Relaxed structures: Fm-3m Ag(100) on C2/m Lu2Si2O7(010)

11 cells of Ag(100) on 3 of Lu2Si2O7(010), with [013] along [100]; the film is strained by +4.0% and −3.1% in the plane and −0.4% along its normal. The learned potential PET-MAD placed the film on the substrate, for up to three pairs of terminations. DFT then relaxed up to 6 Å on each side of the interface, with the rest of the substrate held and the rest of the film rigid, and the same atoms of each slab alone.

The interface (Ag66Lu30O105Si30), relaxed in r2SCAN+rVV10:
231
Lattice="-1.4087 6.5516 0 -14.0981 0 0 0 0 46.08" pbc="T T F"
O -13.279 1.763 6.524
O -8.58 1.763 6.524
O -3.88 1.763 6.524
Lu -10.106 3.27 6.519
Lu -5.407 3.27 6.519
Lu -0.708 3.27 6.519
O -11.618 4.79 6.523
O -6.919 4.79 6.523
O -2.22 4.79 6.523
Si -12.494 1.431 7.885
Si -7.795 1.431 7.885
Si -3.095 1.431 7.885
Si -12.41 5.116 7.883
Si -7.71 5.116 7.883
Si -3.011 5.116 7.883
O -13.156 6.55 7.908
O -8.457 6.55 7.908
O -3.758 6.55 7.908
O -13.682 4.083 8.045
O -8.983 4.083 8.045
O -4.284 4.083 8.045
O -11.221 2.465 8.05
O -6.522 2.465 8.05
O -1.822 2.465 8.05
O -13.412 1.53 9.252
O -8.712 1.53 9.252
O -4.013 1.53 9.252
O -11.494 5.016 9.252
O -6.794 5.016 9.252
O -2.095 5.016 9.252
Lu -14.799 3.276 9.733
Lu -10.1 3.276 9.733
Lu -5.401 3.276 9.733
Lu -9.4 0 10.64
Lu -4.701 0 10.64
Lu -0.002 0 10.64
O -10.806 1.713 11.057
O -6.107 1.713 11.057
O -1.407 1.713 11.057
O -14.1 4.839 11.058
O -9.401 4.839 11.058
O -4.701 4.839 11.058
O -12.933 0.741 12.392
O -8.233 0.741 12.392
O -3.534 0.741 12.392
Si -11.725 1.823 12.392
Si -7.026 1.823 12.392
Si -2.326 1.823 12.392
O -12.453 3.276 12.392
O -7.753 3.276 12.392
O -3.054 3.276 12.392
Si -13.181 4.728 12.392
Si -8.481 4.728 12.392
Si -3.782 4.728 12.392
O -11.973 5.811 12.392
O -7.274 5.811 12.392
O -2.574 5.811 12.392
O -10.798 1.722 13.731
O -6.098 1.722 13.731
O -1.399 1.722 13.731
O -14.108 4.83 13.731
O -9.408 4.83 13.731
O -4.709 4.83 13.731
Lu -9.399 0 14.076
Lu -4.699 0 14.076
Lu 0 0 14.076
Lu -10.103 3.276 15.076
Lu -5.404 3.276 15.076
Lu -0.704 3.276 15.076
O -13.403 1.554 15.421
O -8.704 1.554 15.421
O -4.005 1.554 15.421
O -11.502 4.997 15.421
O -6.803 4.997 15.421
O -2.103 4.997 15.421
O -11.748 0 16.76
O -7.049 0 16.76
O -2.35 0 16.76
Si -12.476 1.452 16.76
Si -7.777 1.452 16.76
Si -3.078 1.452 16.76
O -11.269 2.535 16.76
O -6.569 2.535 16.76
O -1.87 2.535 16.76
O -13.637 4.017 16.76
O -8.938 4.017 16.76
O -4.238 4.017 16.76
Si -12.429 5.099 16.76
Si -7.73 5.099 16.76
Si -3.031 5.099 16.76
O -13.403 1.554 18.099
O -8.704 1.554 18.099
O -4.005 1.554 18.099
O -11.502 4.997 18.099
O -6.803 4.997 18.099
O -2.103 4.997 18.099
Lu -10.103 3.276 18.444
Lu -5.404 3.276 18.444
Lu -0.704 3.276 18.444
Lu -9.399 0 19.444
Lu -4.699 0 19.444
Lu 0 0 19.444
O -10.798 1.722 19.788
O -6.098 1.722 19.788
O -1.399 1.722 19.788
O -14.108 4.83 19.788
O -9.408 4.83 19.788
O -4.709 4.83 19.788
O -12.933 0.741 21.127
O -8.233 0.741 21.127
O -3.534 0.741 21.127
Si -11.725 1.823 21.127
Si -7.026 1.823 21.127
Si -2.326 1.823 21.127
O -12.453 3.276 21.127
O -7.753 3.276 21.127
O -3.054 3.276 21.127
Si -13.181 4.728 21.127
Si -8.481 4.728 21.127
Si -3.782 4.728 21.127
O -11.973 5.811 21.127
O -7.274 5.811 21.127
O -2.574 5.811 21.127
O -10.793 1.718 22.459
O -6.096 1.714 22.46
O -1.398 1.71 22.459
O -14.108 4.841 22.459
O -9.411 4.837 22.46
O -4.714 4.833 22.459
Lu -9.398 0.001 22.835
Lu 0 0 22.833
Lu -6.109 6.551 22.835
Lu -10.094 3.276 23.782
Lu -5.414 3.276 23.781
Lu -0.704 3.276 23.764
O -13.421 1.544 24.201
O -8.726 1.542 24.214
O -4.043 1.539 24.226
O -11.463 5.013 24.228
O -6.783 5.009 24.212
O -2.085 5.007 24.201
O -1.843 2.489 25.431
O -13.664 4.062 25.432
O -4.265 4.061 25.448
O -7.049 0 25.539
O -2.352 0 25.53
Si -12.491 1.432 25.549
O -11.243 2.49 25.451
O -6.556 2.489 25.465
O -8.951 4.063 25.467
Si -3.016 5.119 25.548
O -13.155 6.551 25.532
Si -7.804 1.427 25.569
Si -3.092 1.436 25.558
Si -12.415 5.115 25.56
Si -7.703 5.125 25.568
O -13.335 1.686 26.908
O -8.647 1.672 26.931
O -3.89 1.711 26.943
O -11.619 4.839 26.946
O -6.856 4.882 26.928
O -2.176 4.863 26.909
Lu -10.101 3.276 27.007
Lu -5.406 3.275 27.004
Lu -0.705 3.276 26.98
Ag -9.054 0.33 29.163
Ag -13.028 0.917 29.193
Ag -2.902 1.5 29.23
Ag -12.653 5.012 29.235
Ag -2.53 5.596 29.196
Ag -6.503 6.179 29.16
Ag -6.857 2.072 29.465
Ag -8.698 4.44 29.483
Ag -10.866 2.648 29.672
Ag -0.729 3.255 29.74
Ag -4.689 3.862 29.681
Ag -11.035 0.509 31.344
Ag -0.914 1.077 31.344
Ag -14.642 5.434 31.344
Ag -4.522 6.005 31.344
Ag -8.482 6.533 31.348
Ag -4.858 1.678 31.388
Ag -10.7 4.832 31.392
Ag -8.828 2.311 31.462
Ag -12.831 2.949 31.526
Ag -2.723 3.561 31.529
Ag -6.726 4.196 31.467
Ag -13.028 0.864 33.445
Ag -6.857 2.049 33.446
Ag -10.835 2.649 33.449
Ag -4.72 3.861 33.449
Ag -8.7 4.461 33.445
Ag -2.527 5.647 33.445
Ag -9.057 0.275 33.451
Ag -2.894 1.453 33.451
Ag -0.728 3.255 33.46
Ag -12.662 5.058 33.451
Ag -6.499 6.235 33.45
Ag -11.047 0.575 35.487
Ag -0.922 1.171 35.487
Ag -4.895 1.766 35.487
Ag -8.868 2.362 35.487
Ag -12.841 2.957 35.487
Ag -2.715 3.553 35.487
Ag -6.689 4.148 35.487
Ag -10.662 4.744 35.487
Ag -14.634 5.34 35.487
Ag -4.509 5.935 35.487
Ag -8.482 6.531 35.487
Ag -9.066 0.272 37.527
Ag -13.039 0.868 37.527
Ag -2.914 1.463 37.527
Ag -6.887 2.059 37.527
Ag -10.86 2.655 37.527
Ag -0.735 3.25 37.527
Ag -4.708 3.846 37.527
Ag -8.681 4.441 37.527
Ag -12.654 5.037 37.527
Ag -2.529 5.633 37.527
Ag -6.502 6.228 37.527
Ag -11.054 0.572 39.522
Ag -0.928 1.167 39.522
Ag -4.902 1.763 39.522
Ag -8.874 2.358 39.522
Ag -12.848 2.954 39.522
Ag -2.722 3.55 39.522
Ag -6.695 4.145 39.522
Ag -10.668 4.741 39.522
Ag -14.641 5.336 39.522
Ag -4.516 5.932 39.522
Ag -8.489 6.528 39.522

The strained slab of Fm-3m Ag(100) alone (Ag66), relaxed in r2SCAN+rVV10:
66
Lattice="-1.4087 6.5516 0 -14.0981 0 0 0 0 24" pbc="T T F"
Ag -9.062 0.277 6.948
Ag -13.035 0.872 6.948
Ag -2.91 1.468 6.948
Ag -6.883 2.063 6.948
Ag -10.856 2.659 6.948
Ag -0.731 3.255 6.948
Ag -4.704 3.85 6.948
Ag -8.677 4.446 6.948
Ag -12.65 5.041 6.948
Ag -2.525 5.637 6.948
Ag -6.498 6.233 6.948
Ag -11.047 0.573 8.944
Ag -0.922 1.169 8.944
Ag -4.895 1.765 8.944
Ag -8.868 2.36 8.944
Ag -12.841 2.956 8.944
Ag -2.716 3.551 8.944
Ag -6.689 4.147 8.944
Ag -10.662 4.743 8.944
Ag -14.635 5.338 8.944
Ag -4.51 5.934 8.944
Ag -8.483 6.529 8.944
Ag -9.059 0.276 10.983
Ag -13.032 0.871 10.983
Ag -2.907 1.467 10.983
Ag -6.88 2.062 10.983
Ag -10.853 2.658 10.983
Ag -0.728 3.254 10.983
Ag -4.701 3.849 10.983
Ag -8.674 4.445 10.983
Ag -12.647 5.04 10.983
Ag -2.521 5.636 10.983
Ag -6.495 6.232 10.983
Ag -11.043 0.575 13.017
Ag -0.918 1.171 13.017
Ag -4.891 1.766 13.017
Ag -8.864 2.362 13.017
Ag -12.837 2.957 13.017
Ag -2.712 3.553 13.017
Ag -6.684 4.148 13.017
Ag -10.658 4.744 13.017
Ag -14.63 5.34 13.017
Ag -4.505 5.935 13.017
Ag -8.478 6.531 13.017
Ag -9.062 0.272 15.056
Ag -13.035 0.868 15.056
Ag -2.91 1.463 15.056
Ag -6.883 2.059 15.056
Ag -10.856 2.655 15.056
Ag -0.731 3.25 15.056
Ag -4.704 3.846 15.056
Ag -8.677 4.441 15.056
Ag -12.65 5.037 15.056
Ag -2.525 5.633 15.056
Ag -6.498 6.228 15.056
Ag -11.05 0.572 17.052
Ag -0.924 1.167 17.052
Ag -4.897 1.763 17.052
Ag -8.87 2.358 17.052
Ag -12.844 2.954 17.052
Ag -2.718 3.55 17.052
Ag -6.691 4.145 17.052
Ag -10.664 4.741 17.052
Ag -14.637 5.336 17.052
Ag -4.512 5.932 17.052
Ag -8.485 6.528 17.052
